Relaxed point defects in CdMgPtO4 (P1)

Each is one defect in a periodic cell, named by the atoms that it adds and removes. Nearby atoms may have rearranged, and its site needn't be the most stable one. Unless it was free, the lattice is the bulk crystal's, which may come from another functional.

Mg in place of one Pt atom (Cd16Mg17O64Pt15, charge -2), loosely relaxed in r2SCAN:
112
Lattice="-6.1953 -6.0535 -8.7494 0.0071 -12.395 0.0032 -6.4021 6.0606 8.7605" pbc="T T T"
O -6.462 -16.893 -6.669
O -6.46 -10.699 -6.675
Mg -7.831 -15.315 -6.444
O -6.536 -13.787 -6.368
Mg -7.829 -12.258 -6.43
Mg -7.827 -9.124 -6.437
O -6.54 -7.6 -6.381
Mg -7.838 -6.067 -6.445
Cd -4.655 -10.774 -5.462
Cd -4.657 -4.58 -5.487
O -7.907 -15.125 -4.405
O -7.942 -12.469 -4.375
O -7.909 -8.949 -4.409
Mg -6.325 -7.614 -4.354
O -7.928 -6.294 -4.381
Mg -6.332 -13.782 -4.345
Pt -3.153 -13.811 -4.303
Pt -3.15 -7.625 -4.308
O -4.705 -12.488 -4.165
O -4.703 -6.295 -4.185
O -4.704 -15.18 -4.123
O -4.709 -8.983 -4.133
Cd -7.9 -10.68 -3.163
Cd -7.975 -4.491 -3.239
O -3.417 -13.889 -2.254
O -3.403 -7.672 -2.255
O -9.713 -13.892 -2.244
O -6.087 -13.893 -2.247
O -9.711 -7.682 -2.244
O -6.078 -7.674 -2.245
Mg -4.78 -6.127 -2.176
Mg -4.809 -12.292 -2.13
Pt -4.77 -9.212 -2.106
Pt -4.773 -3.01 -2.124
O -6.108 -10.71 -1.963
O -3.425 -10.744 -1.956
O -3.431 -4.554 -1.963
O -6.131 -4.531 -1.978
O -9.735 -10.745 -1.95
O -9.74 -4.551 -1.949
Cd -7.852 -7.817 -1.081
Cd -1.564 -7.759 -1.119
Cd -7.869 -1.495 -1.066
Cd -1.575 -1.534 -1.111
O -11.1 -12.105 -0.056
O -4.715 -12.128 -0.08
O -11.097 -9.46 -0.057
O -4.718 -9.445 -0.081
O -4.781 -5.9 -0.053
O -4.786 -3.287 -0.06
O -11.088 -5.901 -0.047
O -11.088 -3.283 -0.047
Pt -9.492 -10.81 0.087
Mg -6.369 -10.819 0.142
Pt -3.208 -10.806 0.075
Pt -0.066 -10.804 0.077
O -7.941 -5.898 0.143
O -1.641 -5.9 0.149
Pt -9.507 -4.613 0.083
Pt -6.365 -4.612 0.077
Pt -3.209 -4.611 0.073
Pt -0.068 -4.612 0.075
O -8.004 -12.138 0.162
O -1.627 -12.106 0.159
O -7.991 -9.491 0.21
O -1.625 -9.495 0.198
O -7.942 -3.327 0.179
O -1.641 -3.319 0.18
Cd -4.848 -7.715 1.328
Cd -4.848 -1.341 1.345
Cd -11.137 -7.653 1.384
Cd -11.137 -1.401 1.388
O -9.296 -10.84 2.078
O -6.577 -10.835 2.14
O -2.979 -10.835 2.074
O -9.284 -4.643 2.074
O -6.568 -4.646 2.076
O -2.983 -4.638 2.062
Mg -7.886 -9.295 2.283
Mg -7.926 -6.214 2.309
Mg -7.923 -3.067 2.307
Mg -7.893 0.016 2.276
O -6.627 -7.717 2.38
O -6.626 -1.569 2.374
O -9.316 -7.731 2.459
O -3.03 -7.72 2.45
O -9.315 -1.543 2.451
O -3.029 -1.549 2.45
Cd -4.806 1.477 3.237
Cd -4.756 -4.726 3.266
O -8.013 -9.059 4.349
O -8.006 -2.882 4.346
Mg -6.424 -7.741 4.388
O -8.036 -6.425 4.376
Mg -6.419 -1.539 4.382
O -8.033 -0.248 4.367
Pt -3.258 -7.752 4.454
Pt -3.252 -1.569 4.452
O -4.799 -9.124 4.639
O -4.81 -6.428 4.584
O -4.802 -2.933 4.629
O -4.792 -0.236 4.575
Cd -8.073 -4.63 5.53
Cd -8.068 1.561 5.479
O -6.182 -7.821 6.505
O -6.18 -1.618 6.5
Mg -4.879 -6.258 6.592
Pt -4.867 -3.147 6.635
Mg -4.887 -0.064 6.573
Pt -4.879 3.048 6.632
O -6.233 -4.663 6.784
O -6.242 1.529 6.782

Cd in place of one O atom (Cd17Mg16O63Pt16, charge +2), loosely relaxed in r2SCAN:
112
Lattice="-6.1953 -6.0535 -8.7494 0.0071 -12.395 0.0032 -6.4021 6.0606 8.7605" pbc="T T T"
O -6.497 -10.751 -6.672
O -6.528 -16.909 -6.639
O -6.609 -7.645 -6.458
Mg -7.85 -6.106 -6.474
Mg -7.834 -15.334 -6.413
O -6.58 -13.81 -6.372
Mg -7.862 -12.285 -6.444
Cd -4.651 -10.837 -5.519
Cd -4.687 -4.573 -5.516
O -7.941 -9 -4.467
O -7.939 -15.12 -4.373
O -7.964 -12.483 -4.391
Mg -6.349 -7.667 -4.435
Pt -3.126 -7.677 -4.391
O -7.977 -6.363 -4.444
Mg -6.347 -13.794 -4.336
Pt -3.143 -13.842 -4.287
O -4.694 -6.365 -4.324
Pt -9.475 -13.799 -4.205
O -4.696 -12.522 -4.177
O -4.684 -9.028 -4.183
O -4.685 -15.188 -4.114
Cd -8.076 -4.552 -3.327
Cd -7.987 -10.702 -3.214
Mg -4.782 -6.148 -2.351
O -9.714 -7.71 -2.281
O -6.077 -7.698 -2.338
O -3.402 -7.709 -2.339
O -9.718 -13.873 -2.16
O -6.063 -13.914 -2.224
O -3.408 -13.919 -2.231
Mg -4.777 -12.349 -2.164
Pt -4.764 -9.215 -2.177
O -3.424 -4.577 -2.062
O -6.148 -4.537 -2.085
Pt -4.771 -3.063 -2.108
O -3.433 -10.758 -1.971
O -6.126 -10.724 -2.003
Pt -11.074 -3.017 -2.029
O -9.753 -10.75 -1.923
O -9.748 -4.57 -1.931
Cd -7.847 -7.787 -1.184
Cd -1.581 -7.781 -1.138
Cd -7.848 -1.571 -1.097
Cd -1.589 -1.547 -1.054
O -4.776 -5.871 -0.285
O -4.809 -9.451 -0.088
Pt -6.322 -4.61 -0.066
Pt -3.253 -4.595 -0.054
O -11.104 -12.081 0.014
O -4.802 -12.097 -0.031
Pt -6.383 -10.798 0.024
Pt -3.236 -10.792 0.049
O -11.099 -9.476 -0.023
O -11.087 -5.934 -0.039
O -11.08 -3.354 0.01
O -7.95 -12.089 0.128
Pt -9.521 -10.803 0.099
Pt -0.093 -10.798 0.111
O -7.917 -5.943 0.107
O -1.672 -5.917 0.109
Pt -9.492 -4.664 0.088
Pt -0.082 -4.654 0.082
O -1.677 -12.074 0.167
O -7.955 -9.506 0.182
O -1.671 -9.507 0.206
O -7.922 -3.369 0.165
O -1.659 -3.359 0.166
Cd -4.844 -2.586 1.109
Cd -4.878 -7.213 1.312
Cd -11.155 -7.627 1.427
Cd -11.158 -1.458 1.408
O -6.549 -10.895 2.036
O -6.453 -4.729 1.976
O -3.086 -4.677 1.973
O -9.279 -10.868 2.087
O -3.12 -10.855 2.065
O -9.238 -4.709 2.074
O -6.454 -1.632 2.241
Mg -7.96 -0.07 2.239
Mg -7.976 -9.309 2.331
Mg -7.899 -6.254 2.314
Mg -7.894 -3.148 2.265
Mg -1.657 -3.137 2.266
O -9.267 -1.615 2.363
O -3.191 -1.627 2.366
Cd -4.854 -0.017 2.373
O -6.487 -7.911 2.462
O -9.291 -7.758 2.459
O -3.157 -7.807 2.506
Cd -4.86 -9.641 2.718
Cd -4.733 -4.779 3.384
O -7.969 -2.928 4.282
O -7.997 -0.299 4.273
O -7.997 -9.097 4.366
O -8.025 -6.455 4.366
Mg -6.432 -1.611 4.429
Pt -3.293 -1.634 4.43
Mg -6.466 -7.739 4.549
O -4.819 -0.279 4.543
O -4.84 -6.44 4.673
O -4.838 -2.979 4.653
O -4.828 -9.075 4.769
Cd -8.062 -4.648 5.519
Cd -7.998 1.489 5.454
O -6.191 -1.631 6.509
Mg -4.895 -0.065 6.547
O -6.187 4.569 6.617
Mg -4.903 -6.264 6.674
Pt -4.889 -3.161 6.659
O -6.254 -4.66 6.828
O -6.232 1.52 6.805

Cd in place of one O atom (Cd17Mg16O63Pt16, charge +4), loosely relaxed in r2SCAN:
112
Lattice="-6.1953 -6.0535 -8.7494 0.0071 -12.395 0.0032 -6.4021 6.0606 8.7605" pbc="T T T"
O -6.523 -10.685 -6.652
O -6.539 -16.895 -6.618
Mg -7.783 -15.324 -6.372
O -6.579 -13.767 -6.372
Mg -7.816 -12.216 -6.419
O -6.638 -7.629 -6.438
Mg -7.857 -6.083 -6.417
Cd -4.718 -10.738 -5.486
Cd -4.731 -4.576 -5.477
Mg -6.32 -13.744 -4.354
O -7.949 -12.436 -4.38
O -7.974 -8.968 -4.444
Mg -6.375 -7.646 -4.405
O -7.978 -6.326 -4.373
O -7.945 -15.057 -4.335
Pt -3.148 -7.623 -4.34
O -4.735 -6.354 -4.306
O -4.631 -15.106 -4.243
Pt -9.471 -13.726 -4.155
O -4.629 -12.478 -4.216
O -4.691 -8.99 -4.129
Cd -8.074 -4.5 -3.288
Cd -7.97 -10.659 -3.181
Mg -4.811 -6.092 -2.356
O -6.023 -13.854 -2.284
O -3.352 -13.89 -2.333
O -6.085 -7.684 -2.306
O -3.431 -7.666 -2.288
Pt -4.739 -3.002 -2.272
Mg -4.74 -12.301 -2.191
O -9.73 -7.681 -2.214
O -9.705 -13.796 -2.136
Pt -4.765 -9.182 -2.139
O -3.403 -4.552 -2.106
O -6.157 -4.482 -2.111
Mg -11.075 -12.242 -2.042
O -6.114 -10.721 -1.958
Pt -11.079 -2.947 -1.991
O -9.739 -10.699 -1.9
O -3.418 -10.725 -1.926
O -9.766 -4.503 -1.907
Cd -7.856 -7.715 -1.166
Cd -1.597 -7.77 -1.124
Cd -7.795 -1.502 -1.122
Cd -1.634 -1.519 -0.974
O -4.844 -5.874 -0.31
O -4.786 -3.377 -0.274
Pt -6.409 -4.608 -0.054
Pt -3.204 -4.649 -0.061
O -4.806 -12.077 0.016
O -11.092 -12.032 0.037
O -11.102 -9.45 0.012
O -4.801 -9.403 -0.032
O -11.086 -5.849 0.016
O -11.106 -3.263 0.022
Pt -9.516 -10.765 0.113
Pt -3.229 -10.771 0.091
Pt -0.098 -10.772 0.135
Pt -6.373 -10.746 0.061
O -7.966 -5.873 0.146
O -1.654 -5.913 0.135
Pt -9.524 -4.558 0.11
Pt -0.091 -4.602 0.11
O -7.926 -12.038 0.174
O -1.687 -12.047 0.204
O -1.684 -9.482 0.248
O -7.933 -9.444 0.214
O -1.702 -3.356 0.183
O -7.918 -3.286 0.179
Cd -4.546 -7.292 1.105
Cd -4.894 -1.888 1.168
Cd -11.146 -7.591 1.433
Cd -11.186 -1.396 1.449
O -6.51 -4.715 1.971
O -3.097 -4.723 1.954
O -9.33 -10.875 2.105
O -3.113 -10.828 2.11
O -6.52 -10.641 2.081
O -9.331 -4.494 2.095
Mg -8.14 -9.361 2.311
Mg -8.085 -5.962 2.321
Mg -1.71 -3.098 2.294
Mg -7.912 -3.006 2.299
Mg -8.016 -0.014 2.308
O -9.171 -7.653 2.369
O -9.308 -1.535 2.417
O -6.54 -1.421 2.393
O -3.174 -1.515 2.458
O -3.179 -7.828 2.562
Cd -4.895 0.222 2.671
Cd -4.761 -9.524 2.774
Cd -4.764 -4.666 3.341
O -7.837 -8.972 4.236
O -7.931 -6.373 4.288
O -7.985 -2.867 4.325
O -8.041 -0.215 4.345
Pt -9.47 -7.701 4.389
Pt -3.299 -1.59 4.501
Mg -6.472 -1.544 4.526
O -4.865 -6.383 4.649
O -4.856 -2.928 4.695
O -4.827 -0.244 4.698
O -4.865 -8.962 4.795
Mg -6.473 -7.621 4.812
Cd -7.979 1.622 5.447
Cd -8.056 -4.589 5.55
O -6.192 -1.597 6.584
Pt -4.897 -3.127 6.696
Mg -4.904 -0.025 6.657
O -6.237 1.599 6.835
O -6.187 4.652 6.754
O -6.257 -4.63 6.855

Cd in place of one O atom (Cd17Mg16O63Pt16, charge -2), loosely relaxed in r2SCAN:
112
Lattice="-6.1953 -6.0535 -8.7494 0.0071 -12.395 0.0032 -6.4021 6.0606 8.7605" pbc="T T T"
O -6.473 -16.93 -6.707
O -6.464 -10.733 -6.658
Mg -7.811 -12.327 -6.492
Mg -7.784 -6.096 -6.481
Mg -7.815 -15.349 -6.434
O -6.541 -13.863 -6.365
Mg -7.812 -9.169 -6.433
O -6.52 -7.616 -6.365
Cd -4.697 -10.782 -5.453
Cd -4.635 -4.534 -5.528
O -7.979 -15.178 -4.392
O -4.699 -15.153 -4.36
Mg -6.302 -13.867 -4.37
O -7.908 -12.524 -4.402
O -7.888 -8.899 -4.381
Pt -3.114 -7.606 -4.356
Mg -6.298 -7.549 -4.364
O -7.933 -6.251 -4.419
Pt -3.173 -13.851 -4.306
Pt -9.458 -13.783 -4.253
O -4.709 -12.502 -4.2
O -4.683 -8.94 -4.155
O -4.643 -6.261 -4.201
Cd -7.978 -10.721 -3.296
Cd -7.954 -4.503 -3.137
O -6.161 -13.786 -2.281
O -3.44 -13.811 -2.26
O -9.715 -7.656 -2.323
O -6.046 -7.616 -2.278
O -3.373 -7.648 -2.303
O -9.726 -13.85 -2.183
Mg -4.808 -12.299 -2.218
Pt -4.748 -9.144 -2.159
Mg -4.757 -6.019 -2.152
O -9.722 -10.73 -1.972
O -3.425 -10.698 -1.996
O -6.129 -10.645 -2.012
O -9.808 -4.561 -1.951
Pt -4.831 -2.901 -2.003
O -6.149 -4.491 -1.925
O -3.469 -4.439 -1.855
Cd -1.502 -7.747 -1.152
Cd -7.833 -7.697 -1.148
Cd -7.861 -1.683 -1.072
Cd -1.649 -1.64 -1.105
O -11.07 -12.079 -0.057
O -4.772 -12.061 -0.12
O -11.068 -9.474 -0.092
O -4.771 -9.44 -0.093
O -11.188 -5.973 -0.103
Pt -6.351 -10.784 0.023
Pt -3.193 -10.786 0.02
Pt -0.062 -10.804 0.049
O -4.776 -5.882 -0.05
O -11.111 -3.23 -0.047
O -7.909 -12.1 0.095
O -1.643 -12.092 0.105
Pt -9.477 -10.806 0.054
Pt -9.624 -4.721 0.102
Pt -6.448 -4.727 0.083
Pt -0.083 -4.648 0.09
O -7.917 -9.516 0.173
O -1.633 -9.515 0.169
O -1.393 -6.121 0.196
Pt -3.234 -4.553 0.171
O -8.057 -3.459 0.191
O -8.543 -6.35 0.306
O -1.608 -3.329 0.254
Cd -5.005 -2.634 0.682
Cd -11.139 -7.619 1.386
Cd -4.878 -7.518 1.354
Cd -11.141 -1.437 1.357
O -6.46 -10.952 2.044
O -9.229 -10.902 2.035
O -3.038 -10.91 2.03
Cd -4.797 -0.341 2.03
O -6.658 -4.787 2.12
O -9.367 -4.706 2.088
O -2.951 -4.696 2.177
O -6.509 -1.679 2.193
Mg -7.932 -0.069 2.227
Mg -7.938 -9.319 2.336
Mg -8.004 -6.32 2.278
Mg -7.967 -3.198 2.26
O -6.613 -7.853 2.433
O -9.276 -1.577 2.393
O -3.041 -1.57 2.383
O -9.342 -7.85 2.482
O -3.075 -7.805 2.488
Cd -4.806 -4.765 3.225
Cd -4.711 1.931 3.347
O -7.989 -2.89 4.274
Mg -6.419 -1.601 4.336
O -7.971 -0.24 4.286
O -8.018 -9.121 4.383
O -8.04 -6.441 4.376
Pt -3.237 -1.546 4.404
O -4.802 -0.167 4.404
Mg -6.484 -7.699 4.452
O -4.809 -6.398 4.619
O -4.776 -2.925 4.573
O -4.878 -8.976 4.735
Cd -8.052 -4.644 5.47
Cd -8.176 1.516 5.566
O -6.167 -1.626 6.375
Mg -4.926 -0.046 6.516
O -6.211 -7.773 6.588
Mg -4.894 -6.239 6.605
Pt -4.854 -3.132 6.579
Pt -4.916 3.087 6.694
O -6.224 -4.638 6.758
O -6.273 1.554 6.787

Cd in place of one O atom (Cd17Mg16O63Pt16, charge -4), loosely relaxed in r2SCAN:
112
Lattice="-6.1953 -6.0535 -8.7494 0.0071 -12.395 0.0032 -6.4021 6.0606 8.7605" pbc="T T T"
O -6.473 -16.896 -6.694
O -6.443 -10.702 -6.659
Mg -7.806 -12.285 -6.464
Mg -7.79 -6.062 -6.477
Mg -7.8 -15.287 -6.417
Mg -7.794 -9.135 -6.422
O -6.509 -7.584 -6.357
O -6.519 -13.799 -6.311
Cd -4.672 -4.518 -5.482
Cd -4.676 -10.747 -5.447
O -7.947 -15.134 -4.366
O -7.926 -12.474 -4.356
O -7.886 -8.899 -4.364
Pt -3.124 -7.619 -4.355
O -7.938 -6.243 -4.41
O -4.718 -15.119 -4.349
Pt -9.46 -13.772 -4.255
Mg -6.29 -13.804 -4.332
Pt -3.172 -13.844 -4.31
Mg -6.295 -7.542 -4.348
O -4.673 -12.455 -4.167
O -4.725 -8.929 -4.17
O -4.645 -6.254 -4.185
Cd -7.916 -10.689 -3.175
Cd -7.942 -4.486 -3.142
O -3.419 -13.769 -2.257
O -6.126 -13.724 -2.261
O -9.71 -7.691 -2.325
O -3.326 -7.533 -2.329
O -9.753 -13.896 -2.215
Mg -4.766 -12.214 -2.168
O -6.03 -7.574 -2.241
Pt -4.66 -9.053 -2.138
Mg -4.746 -5.986 -2.126
O -9.756 -10.794 -1.971
O -3.329 -10.607 -1.994
O -6.036 -10.544 -1.978
O -9.809 -4.592 -1.982
Pt -4.813 -2.853 -1.99
O -6.134 -4.45 -1.924
O -3.459 -4.402 -1.841
Cd -7.822 -7.853 -1.117
Cd -1.525 -7.729 -1.144
Cd -7.854 -1.656 -1.098
Cd -1.639 -1.604 -1.071
O -4.186 -9.002 -0.189
O -11.196 -12.153 -0.087
O -4.67 -11.908 -0.109
O -11.095 -9.443 -0.123
O -11.195 -5.994 -0.124
O -11.101 -3.252 -0.083
Pt -6.357 -10.784 0.024
Pt -3.1 -10.662 0.03
O -4.759 -5.854 -0.018
Pt -9.578 -10.926 0.075
Pt -0.067 -10.801 0.058
Pt -9.616 -4.756 0.071
Pt -6.446 -4.733 0.08
Pt -0.075 -4.653 0.087
O -1.634 -12.109 0.156
O -8.024 -9.656 0.167
O -1.516 -9.432 0.216
O -1.37 -6.124 0.229
Pt -3.216 -4.532 0.189
O -8.06 -3.491 0.16
O -8.532 -6.395 0.264
O -1.584 -3.313 0.264
O -8.542 -0.181 0.265
Cd -5.014 -2.647 0.689
Cd -4.889 -7.574 1.338
Cd -11.113 -1.448 1.333
Cd -11.151 -7.642 1.364
Cd -4.838 -0.33 1.941
O -9.315 -10.944 2.061
O -3.011 -10.812 2.05
O -9.364 -4.76 2.058
O -6.664 -4.828 2.115
O -6.56 1.357 2.054
Mg -8.007 -6.366 2.242
O -2.933 -4.653 2.195
Mg -7.974 -3.233 2.242
O -6.502 -1.736 2.197
Mg -8.011 -0.136 2.182
Mg -7.971 -9.393 2.293
O -6.638 -7.905 2.406
O -9.315 -1.686 2.433
O -3.052 -1.528 2.385
O -9.357 -7.877 2.476
O -3.057 -7.734 2.496
Cd -4.799 -4.787 3.211
Cd -4.803 1.913 3.266
O -8.022 -6.461 4.345
O -7.992 -2.905 4.264
Mg -6.418 -1.612 4.315
O -7.976 -0.263 4.266
O -8.046 -9.15 4.358
Mg -6.493 -7.746 4.419
Pt -3.244 -1.547 4.401
O -4.813 -0.184 4.384
O -4.845 -6.423 4.601
O -4.773 -2.944 4.554
O -4.863 -9.006 4.691
Cd -8.019 -4.667 5.438
Cd -8.19 1.486 5.546
O -6.172 -1.65 6.363
O -6.237 -7.827 6.537
Mg -4.929 -0.078 6.499
Mg -4.92 -6.285 6.596
Pt -4.86 -3.161 6.57
Pt -4.924 3.049 6.655
O -6.234 -4.662 6.76
O -6.286 1.51 6.774

Cd in place of one O atom (Cd17Mg16O63Pt16, charge +1, atomic moments summing to 0.9 μB), loosely relaxed in r2SCAN:
112
Lattice="-6.1953 -6.0535 -8.7494 0.0071 -12.395 0.0032 -6.4021 6.0606 8.7605" pbc="T T T"
O -6.482 -10.747 -6.664
O -6.521 -16.918 -6.647
Mg -7.847 -12.291 -6.468
Mg -7.84 -9.186 -6.476
Mg -7.848 -6.111 -6.468
Mg -7.828 -15.342 -6.417
O -6.57 -13.829 -6.356
O -6.593 -7.636 -6.431
Cd -4.657 -10.825 -5.499
Cd -4.685 -4.572 -5.509
O -7.93 -8.99 -4.455
O -7.945 -15.131 -4.377
O -7.962 -12.486 -4.404
Pt -3.127 -7.667 -4.376
Mg -6.345 -7.649 -4.412
O -7.976 -6.351 -4.434
Mg -6.348 -13.799 -4.335
Pt -3.143 -13.842 -4.294
O -4.687 -6.346 -4.291
Pt -9.474 -13.802 -4.22
O -4.694 -12.52 -4.177
O -4.686 -9.013 -4.17
O -4.693 -15.178 -4.13
Cd -8.065 -4.547 -3.293
Cd -7.984 -10.708 -3.225
O -9.717 -7.725 -2.283
O -6.074 -7.69 -2.318
O -3.4 -7.704 -2.325
Mg -4.776 -6.124 -2.308
O -9.718 -13.879 -2.177
O -6.076 -13.893 -2.233
O -3.399 -13.897 -2.24
Mg -4.778 -12.347 -2.168
Pt -4.763 -9.209 -2.167
O -6.148 -4.51 -2.077
O -3.414 -4.54 -2.051
Pt -4.766 -3.04 -2.112
O -3.432 -10.756 -1.976
O -6.124 -10.723 -2.007
Pt -11.075 -3.022 -2.044
O -9.749 -10.764 -1.931
O -9.758 -4.583 -1.926
Cd -7.851 -7.766 -1.16
Cd -1.572 -7.766 -1.12
Cd -7.852 -1.601 -1.095
Cd -1.583 -1.564 -1.065
O -4.769 -5.814 -0.267
O -4.807 -9.466 -0.083
Pt -6.347 -4.575 -0.057
O -11.103 -12.096 0.001
O -4.798 -12.108 -0.035
Pt -6.382 -10.81 0.018
Pt -3.23 -10.803 0.043
O -11.098 -9.491 -0.032
O -11.099 -5.958 -0.044
Pt -3.234 -4.535 -0.04
O -11.084 -3.324 -0.009
O -7.949 -12.104 0.124
Pt -9.518 -10.818 0.091
Pt -0.092 -10.812 0.101
Pt -9.52 -4.684 0.099
Pt -0.07 -4.665 0.088
O -1.673 -12.09 0.164
O -7.953 -9.525 0.173
O -1.666 -9.521 0.2
O -8.05 -6.043 0.172
O -1.588 -5.982 0.151
O -7.978 -3.375 0.175
O -1.61 -3.345 0.182
Cd -4.847 -2.55 1.047
Cd -4.887 -7.113 1.35
Cd -11.16 -7.634 1.418
Cd -11.158 -1.476 1.395
O -6.545 -10.9 2.031
O -6.482 -4.731 1.99
O -3.061 -4.671 1.988
O -9.28 -10.878 2.081
O -3.117 -10.862 2.059
O -9.265 -4.703 2.087
O -6.456 -1.627 2.241
Mg -7.958 -0.075 2.242
Mg -7.978 -9.314 2.321
Mg -7.922 -6.261 2.287
Mg -7.902 -3.153 2.262
O -6.488 -7.913 2.447
O -9.273 -1.609 2.376
O -3.181 -1.613 2.371
Cd -4.85 -0.016 2.38
O -9.301 -7.776 2.458
O -3.16 -7.815 2.494
Cd -4.854 -9.613 2.672
Cd -4.738 -4.759 3.357
O -7.977 -2.924 4.282
O -7.994 -0.292 4.279
O -7.998 -9.103 4.356
O -8.022 -6.456 4.352
Mg -6.432 -1.614 4.422
Pt -3.289 -1.63 4.434
Mg -6.464 -7.742 4.528
O -4.82 -0.282 4.546
O -4.837 -6.436 4.649
O -4.832 -2.98 4.648
O -4.827 -9.084 4.744
Cd -8.063 -4.653 5.508
Cd -8.001 1.494 5.468
O -6.192 -1.651 6.496
O -6.179 -7.829 6.597
Mg -4.899 -0.081 6.553
Mg -4.901 -6.272 6.655
Pt -4.888 -3.174 6.65
O -6.254 -4.676 6.818
O -6.231 1.51 6.807

Cd in place of one O atom (Cd17Mg16O63Pt16, charge +3, atomic moments summing to 0.6 μB), loosely relaxed in r2SCAN:
112
Lattice="-6.1953 -6.0535 -8.7494 0.0071 -12.395 0.0032 -6.4021 6.0606 8.7605" pbc="T T T"
O -6.522 -10.671 -6.654
O -6.552 -16.895 -6.626
Mg -7.842 -12.225 -6.453
Mg -7.824 -15.308 -6.428
O -6.581 -13.772 -6.42
O -6.616 -7.608 -6.397
Mg -7.865 -6.076 -6.408
Cd -4.71 -10.734 -5.499
Cd -4.736 -4.618 -5.485
O -7.929 -15.074 -4.397
Mg -6.317 -13.763 -4.399
O -7.931 -12.439 -4.401
O -7.982 -8.953 -4.426
Mg -6.362 -7.633 -4.374
O -7.964 -6.31 -4.35
O -4.628 -12.506 -4.264
Pt -3.15 -7.626 -4.32
O -4.634 -15.147 -4.237
Pt -9.451 -13.751 -4.245
Pt -9.485 -7.615 -4.196
O -4.722 -6.341 -4.235
O -4.693 -8.988 -4.141
Cd -8.054 -4.473 -3.283
Cd -7.974 -10.672 -3.197
O -3.352 -13.907 -2.356
O -6.031 -13.879 -2.323
O -6.084 -7.714 -2.288
O -3.426 -7.706 -2.277
Mg -4.794 -6.136 -2.254
Pt -4.737 -3.016 -2.253
O -9.705 -13.83 -2.21
Mg -4.743 -12.331 -2.244
Pt -4.768 -9.221 -2.146
O -9.717 -7.683 -2.148
O -3.404 -4.563 -2.054
O -6.149 -4.491 -2.072
Pt -11.066 -2.97 -2.071
O -6.115 -10.763 -2.007
O -3.415 -10.774 -1.974
Pt -11.094 -9.178 -2.009
Mg -11.098 -6.089 -2.028
O -9.751 -10.719 -1.917
O -9.745 -4.512 -1.908
Cd -7.815 -1.535 -1.173
Cd -1.636 -7.756 -1.051
Cd -7.823 -7.73 -1.101
Cd -1.594 -1.527 -1.049
O -4.801 -5.887 -0.188
O -4.779 -3.327 -0.226
O -4.804 -12.141 -0.081
O -4.81 -9.517 -0.085
O -11.105 -12.077 0.008
Pt -6.382 -10.828 0.012
Pt -3.236 -10.83 0.049
O -11.101 -9.488 0.029
O -11.074 -5.826 0.039
Pt -6.375 -4.592 -0.035
Pt -3.21 -4.627 -0.014
O -11.092 -3.237 -0.019
Pt -9.524 -10.816 0.101
Pt -0.102 -10.808 0.129
O -1.645 -5.871 0.146
Pt -0.082 -4.572 0.106
Pt -9.505 -4.534 0.106
O -7.957 -12.11 0.153
O -1.671 -12.098 0.199
O -7.933 -9.52 0.188
O -1.695 -9.537 0.219
O -7.946 -5.853 0.159
O -7.901 -3.268 0.196
O -1.685 -3.317 0.184
Cd -4.879 -1.704 1.144
Cd -11.139 -7.604 1.42
Cd -11.178 -1.42 1.444
Cd -5.096 -6.724 1.793
O -6.539 -10.757 2.037
O -6.449 -4.749 2.009
O -3.086 -4.664 1.997
O -9.333 -10.898 2.093
O -3.158 -10.798 2.073
O -9.3 -4.492 2.098
Mg -8.099 -9.391 2.281
O -9.173 -7.691 2.346
Mg -8.089 -5.997 2.312
Mg -1.696 -3.065 2.303
Mg -7.898 -2.987 2.317
Mg -7.988 -0.025 2.314
Cd -4.839 -9.281 2.397
O -9.307 -1.532 2.436
O -6.516 -1.431 2.444
O -3.156 -7.706 2.483
O -3.179 -1.474 2.511
Cd -4.878 0.403 2.845
Cd -4.666 -4.489 3.448
O -7.866 -9.026 4.224
O -7.928 -6.417 4.272
O -7.982 -2.874 4.342
Pt -9.47 -7.741 4.369
O -8.044 -0.216 4.367
O -4.839 -6.382 4.55
Mg -6.485 -1.526 4.565
O -4.809 -9.055 4.67
Mg -6.428 -7.697 4.674
O -4.872 -2.856 4.763
O -4.829 -0.25 4.784
Cd -8.04 -4.627 5.524
Cd -7.997 1.61 5.477
O -6.169 -7.768 6.629
Mg -4.878 -6.219 6.649
O -6.207 -1.601 6.657
O -6.249 -4.648 6.846
O -6.233 1.585 6.827
